Relaxed structures: P6/mmm CoSn(0001) on Fm-3m Al(111)

4 cells of CoSn(0001) on 13 of Al(111), with [2-1-10] along [3-41]; the film is strained by −3.1% and −3.1% in the plane and +1.8% along its normal. The learned potential PET-MAD placed the film on the substrate, for up to three pairs of terminations. DFT then relaxed up to 6 Å on each side of the interface, with the rest of the substrate held and the rest of the film rigid, and the same atoms of each slab alone.

The interface (78 Al, 36 Co and 36 Sn atoms), relaxed in r2SCAN+rVV10:
150
Lattice="-2.8127 9.7434 0 -7.0317 -7.3076 0 0 0 38.4" pbc="T T F"
Al -7.033 -4.069 7.136
Al -4.221 -4.069 7.136
Al -8.44 -1.633 7.136
Al -5.627 -1.633 7.136
Al -2.814 -1.633 7.136
Al -7.033 0.803 7.136
Al -4.221 0.803 7.136
Al -1.408 0.803 7.136
Al -8.44 3.239 7.136
Al -5.627 3.239 7.136
Al -2.814 3.239 7.136
Al -4.221 5.675 7.136
Al -2.814 8.111 7.136
Al -7.03 -5.688 9.455
Al -5.624 -3.252 9.455
Al -7.03 -0.816 9.455
Al -4.217 -0.816 9.455
Al -1.405 -0.816 9.455
Al -8.436 1.62 9.455
Al -5.624 1.62 9.455
Al -2.811 1.62 9.455
Al -7.03 4.056 9.455
Al -4.217 4.056 9.455
Al -1.405 4.056 9.455
Al -5.624 6.492 9.455
Al -2.811 6.492 9.455
Al -5.625 -4.872 11.751
Al -7.032 -2.436 11.751
Al -4.219 -2.436 11.751
Al -8.438 0 11.751
Al -5.625 0 11.751
Al -2.813 0 11.751
Al 0 0 11.751
Al -7.032 2.436 11.751
Al -4.219 2.436 11.751
Al -1.406 2.436 11.751
Al -5.625 4.872 11.751
Al -2.813 4.872 11.751
Al -4.219 7.308 11.751
Al -7.032 -4.06 14.048
Al -4.219 -4.06 14.048
Al -8.438 -1.624 14.048
Al -5.625 -1.624 14.048
Al -2.813 -1.624 14.048
Al -7.032 0.812 14.048
Al -4.219 0.812 14.048
Al -1.406 0.812 14.048
Al -8.438 3.248 14.048
Al -5.625 3.248 14.048
Al -2.813 3.248 14.048
Al -4.219 5.684 14.048
Al -2.813 8.12 14.048
Al -5.686 -3.241 16.303
Al -7.013 -0.76 16.303
Al -4.205 -0.847 16.3
Al -2.853 1.568 16.333
Al -7.077 4.122 16.339
Al -4.227 4.063 16.291
Al -2.749 6.505 16.342
Al -7.095 -5.708 16.394
Al -1.36 -0.842 16.395
Al -5.646 1.641 16.354
Al -8.435 1.694 16.38
Al -1.415 4.036 16.37
Al -5.613 6.513 16.371
Al -4.346 -2.546 18.577
Al -7.093 -2.263 18.573
Al -5.473 -0.029 18.569
Al -4.381 2.513 18.581
Al -2.808 4.718 18.583
Al -5.507 4.981 18.588
Al -6.033 -4.717 18.688
Al -2.746 -0.406 18.686
Al -8.129 0.283 18.686
Al -1.74 2.18 18.704
Al -7.118 2.868 18.704
Al -3.836 7.176 18.706
Al -0.007 0.012 19.098
Co -5.889 -3.07 20.462
Co -4.245 -1.098 20.468
Co -6.773 -0.66 20.469
Co -3.098 3.118 20.494
Co -5.629 3.564 20.496
Co -3.974 5.536 20.487
Co -7.612 -4.879 20.687
Co -1.81 -1.68 20.686
Co -2.336 0.713 20.665
Co -7.5 1.74 20.677
Co -8.089 4.122 20.677
Co -2.265 7.393 20.67
Sn -3.533 -3.649 21.07
Sn -4.926 1.231 21.054
Sn -1.426 4.897 21.058
Sn -0.014 0.018 21.718
Sn -5.637 -1.61 22.712
Sn -4.231 4.075 22.72
Sn -6.256 -4.419 22.799
Sn -2.891 -0.74 22.796
Sn -7.763 0.333 22.796
Sn -2.107 2.129 22.795
Sn -6.979 3.204 22.796
Sn -3.608 6.885 22.797
Sn -0.012 0.014 24.699
Sn -3.526 -3.639 24.832
Sn -4.936 1.231 24.838
Sn -1.418 4.884 24.838
Co -5.259 -5.464 24.91
Co -7.736 -4.834 24.907
Co -5.975 -3.019 24.903
Co -1.795 -1.816 24.907
Co -4.247 -1.198 24.897
Co -6.688 -0.612 24.899
Co -2.489 0.644 24.911
Co -7.38 1.819 24.909
Co -3.183 3.07 24.902
Co -5.622 3.664 24.901
Co -3.887 5.483 24.906
Co -2.132 7.297 24.91
Sn -6.34 -4.452 27.01
Sn -5.638 -1.61 27.011
Sn -2.824 -0.798 27.01
Sn -7.746 0.42 27.01
Sn -2.122 2.044 27.011
Sn -7.044 3.262 27.011
Sn -4.23 4.074 27.01
Sn -3.528 6.915 27.011
Co -5.287 -5.468 29.122
Co -5.992 -3.03 29.122
Co -1.771 -1.814 29.122
Co -4.232 -1.202 29.12
Co -6.694 -0.596 29.122
Co -2.476 0.623 29.122
Co -7.398 1.841 29.122
Co -0.717 2.452 29.12
Co -3.178 3.058 29.122
Co -5.639 3.67 29.12
Co -3.882 5.495 29.122
Co -2.123 7.323 29.12
Sn -3.53 -3.639 29.181
Sn -0.015 0.015 29.181
Sn -4.937 1.233 29.181
Sn -1.421 4.886 29.181
Sn -6.341 -4.451 31.31
Sn -5.637 -1.609 31.308
Sn -2.825 -0.797 31.31
Sn -7.748 0.42 31.31
Sn -2.121 2.045 31.308
Sn -7.044 3.262 31.308
Sn -4.232 4.074 31.31
Sn -3.528 6.916 31.308

The strained slab of P6/mmm CoSn(0001) alone (36 Co and 36 Sn atoms), relaxed in r2SCAN+rVV10:
72
Lattice="-2.8127 9.7434 0 -7.0317 -7.3076 0 0 0 25.6" pbc="T T F"
Sn -3.533 -3.627 7.298
Sn -0.018 0.027 7.296
Sn -4.94 1.244 7.297
Sn -1.424 4.898 7.297
Co -5.281 -5.466 7.719
Co -5.998 -3.032 7.718
Co -1.766 -1.811 7.719
Co -4.234 -1.192 7.718
Co -6.688 -0.595 7.719
Co -2.482 0.625 7.719
Co -7.405 1.839 7.719
Co -0.718 2.461 7.719
Co -3.173 3.061 7.719
Co -5.641 3.679 7.719
Co -3.889 5.496 7.719
Co -2.125 7.332 7.719
Sn -6.338 -4.453 9.772
Sn -5.636 -1.612 9.77
Sn -2.823 -0.797 9.771
Sn -7.745 0.418 9.772
Sn -2.121 2.045 9.771
Sn -7.043 3.259 9.77
Sn -4.229 4.074 9.771
Sn -3.528 6.916 9.771
Co -5.285 -5.47 11.889
Sn -3.528 -3.642 11.869
Co -5.989 -3.033 11.889
Co -1.769 -1.815 11.889
Co -4.231 -1.204 11.888
Co -6.691 -0.598 11.889
Sn -0.012 0.013 11.869
Co -2.473 0.622 11.889
Sn -4.934 1.23 11.869
Co -7.395 1.839 11.89
Co -0.715 2.45 11.889
Co -3.175 3.057 11.889
Co -5.637 3.667 11.888
Sn -1.418 4.885 11.869
Co -3.88 5.493 11.89
Co -2.122 7.322 11.889
Sn -6.338 -4.453 14.005
Sn -5.636 -1.612 14.005
Sn -2.822 -0.8 14.005
Sn -7.744 0.418 14.005
Sn -2.12 2.042 14.005
Sn -7.042 3.26 14.005
Sn -4.228 4.072 14.005
Sn -3.526 6.914 14.005
Co -5.285 -5.469 16.116
Co -5.99 -3.032 16.116
Co -1.77 -1.815 16.116
Co -4.231 -1.204 16.115
Co -6.692 -0.597 16.116
Co -2.474 0.622 16.116
Co -7.396 1.84 16.116
Co -0.715 2.45 16.115
Co -3.176 3.056 16.116
Co -5.637 3.668 16.115
Co -3.88 5.493 16.116
Co -2.121 7.322 16.115
Sn -3.529 -3.641 16.175
Sn -0.013 0.013 16.175
Sn -4.935 1.231 16.175
Sn -1.419 4.885 16.175
Sn -6.34 -4.453 18.304
Sn -5.635 -1.611 18.302
Sn -2.824 -0.799 18.304
Sn -7.746 0.419 18.304
Sn -2.12 2.043 18.302
Sn -7.042 3.261 18.302
Sn -4.23 4.073 18.304
Sn -3.526 6.915 18.302
